Relaxed structures: R-3m Ti5Al2C3(0001) on P6/mmm TiB2(0001)

1 cell of Ti5Al2C3(0001) on 1 of TiB2(0001), with [11-20] along [11-20]; the film is strained by −1.1% and −1.1% in the plane and +0.7% along its normal. The learned potential PET-MAD placed the film on the substrate, for up to three pairs of terminations. DFT then relaxed up to 6 Å on each side of the interface, with the rest of the substrate held and the rest of the film rigid, and the same atoms of each slab alone.

The interface (2 Al, 8 B, 3 C and 9 Ti atoms), relaxed in r2SCAN+rVV10:
22
Lattice="3.0264 0 0 -1.5132 2.621 0 0 0 40.32" pbc="T T F"
Ti 3.024 0 6.752
B 1.511 0.873 8.324
B -0.002 1.746 8.323
Ti 3.026 0 9.952
B 1.513 0.874 11.546
B 0 1.747 11.546
Ti 0 0 13.155
B 1.513 0.873 14.759
B 0 1.747 14.752
Ti 1.513 2.62 16.36
B 0 1.747 17.947
B 1.513 0.873 17.982
Ti 1.513 2.62 19.644
C 0 1.746 20.833
Ti 1.513 0.873 22.04
C -1.511 2.619 23.383
Ti 0.001 1.746 24.456
Al 1.514 0.872 26.749
Ti 0.002 1.745 29.005
C -1.511 2.618 30.158
Ti 1.515 0.871 31.327
Al 0.006 1.743 33.569

The slab of P6/mmm TiB2(0001) alone (8 B and 4 Ti atoms), relaxed in r2SCAN+rVV10:
12
Lattice="3.0264 0 0 -1.5132 2.621 0 0 0 25.6" pbc="T T F"
Ti 3.024 0 7.228
B 1.511 0.873 8.8
B -0.002 1.746 8.8
Ti 3.026 0 10.429
B 1.513 0.874 12.023
B 0 1.747 12.023
Ti 0 0 13.632
B 1.512 0.874 15.243
B 0.001 1.747 15.242
Ti 0 0 16.893
B 1.513 0.874 18.387
B 0.001 1.747 18.387

The strained slab of R-3m Ti5Al2C3(0001) alone (2 Al, 3 C and 5 Ti atoms), relaxed in r2SCAN+rVV10:
10
Lattice="3.0264 0 0 -1.5132 2.621 0 0 0 28" pbc="T T F"
Ti 1.515 2.616 7.085
C -0.001 1.744 8.13
Ti 1.512 0.87 9.457
C 1.514 2.616 10.744
Ti 0 1.743 11.831
Al 1.513 0.87 14.123
Ti 0.001 1.743 16.38
C 1.514 2.616 17.533
Ti 1.514 0.869 18.702
Al 0.005 1.741 20.945
